Relaxed structures from a DFT study of gaseous ZrF4(NHMe2); name: (dimethylamine)tetrafluorozirconium

They can include metastable forms and fragments. An ion may have rearranged or come apart. Learned potentials proposed many of the starting structures.

The neutral form of ZrF4(NHMe2) (2 C, 4 F, 7 H, 1 N and 1 Zr atoms, singlet), relaxed in ωB97X-D3(BJ):
15
pbc="F F F"
Zr -0.766 -1.479 -0.988
F 1.05 -2.075 -1.206
F -1.368 -0.136 -2.231
F -1.702 -3.008 -1.677
F -1.486 -1.443 0.799
C -0.545 1.519 0.274
N 0.399 0.451 -0.105
C 1.292 0.086 1.009
H -1.15 1.798 -0.6
H -1.21 1.138 1.061
H -0.019 2.41 0.655
H 0.97 0.788 -0.876
H 1.831 0.964 1.402
H 2.017 -0.664 0.665
H 0.687 -0.348 1.818

The cation of ZrF4(NHMe2) (2 C, 4 F, 7 H, 1 N and 1 Zr atoms, charge +1, doublet), relaxed in ωB97X-D3(BJ):
15
pbc="F F F"
Zr -1.373 -2.897 1.454
F -3.2 -2.564 1.753
F -1.117 -4.29 0.213
F -0.46 -3.228 3.066
F -0.604 -1.267 0.664
C -0.139 1.479 -1.686
N 0.461 0.98 -0.485
C 1.595 1.593 0.139
H 0.613 1.984 -2.309
H -0.64 0.663 -2.225
H -0.907 2.229 -1.4
H 0.056 0.134 -0.047
H 2.507 1.081 -0.233
H 1.659 2.655 -0.133
H 1.549 1.447 1.228

The anion of ZrF4(NHMe2) (2 C, 4 F, 7 H, 1 N and 1 Zr atoms, charge -1, doublet), relaxed in ωB97X-D3(BJ):
15
pbc="F F F"
Zr -0.874 -1.541 -0.932
F 1.023 -1.968 -1.461
F -1.033 0.026 -2.244
F -1.549 -3.391 -1.217
F -2.429 -0.939 0.178
C -0.581 1.379 0.624
N 0.323 0.426 -0.014
C 1.532 0.165 0.757
H -1.424 1.577 -0.052
H -0.989 0.93 1.542
H -0.075 2.333 0.879
H 0.555 0.76 -0.946
H 2.113 1.089 0.96
H 2.155 -0.555 0.208
H 1.253 -0.291 1.72

The neutral form of ZrF3(NHMe2) (2 C, 3 F, 7 H, 1 N and 1 Zr atoms, doublet), relaxed in ωB97X-D3(BJ):
14
pbc="F F F"
Zr 1.448 -0.42 -1.366
F 1.581 -2.164 -0.497
F 2.033 -0.574 -3.204
F 1.623 1.437 -0.793
C -1.417 0.714 -0.225
N -0.414 -0.311 0.105
C 0.135 -0.134 1.464
H -2.231 0.742 0.52
H -1.841 0.506 -1.218
H -0.922 1.695 -0.253
H -0.843 -1.231 0.053
H -0.658 -0.156 2.23
H 0.652 0.835 1.511
H 0.855 -0.939 1.671

The cation of ZrF3(NHMe2) (2 C, 3 F, 7 H, 1 N and 1 Zr atoms, charge +1, singlet), relaxed in ωB97X-D3(BJ):
14
pbc="F F F"
Zr 1.335 -1.276 -0.349
F 0.98 -2.852 0.598
F 1.519 -1.483 -2.201
F 2.569 -0.112 0.452
C -0.349 1.176 -0.906
N -0.541 -0.094 -0.142
C -0.774 0.139 1.316
H -1.213 1.841 -0.769
H -0.233 0.948 -1.976
H 0.552 1.689 -0.534
H -1.357 -0.575 -0.522
H -1.644 0.795 1.465
H 0.112 0.626 1.75
H -0.955 -0.823 1.818

The anion of ZrF3(NHMe2) (2 C, 3 F, 7 H, 1 N and 1 Zr atoms, charge -1, singlet), relaxed in ωB97X-D3(BJ):
14
pbc="F F F"
Zr 0.989 -1.814 -0.461
F 2.048 -3.413 -0.878
F -0.902 -2.454 -0.303
F 2.315 -0.417 0.042
C 0.095 1.448 -0.736
N -0.426 0.198 -0.192
C -0.843 0.312 1.205
H -0.629 2.283 -0.636
H 0.348 1.299 -1.796
H 1.025 1.703 -0.206
H -1.199 -0.148 -0.754
H -1.608 1.102 1.349
H 0.033 0.556 1.824
H -1.246 -0.654 1.541
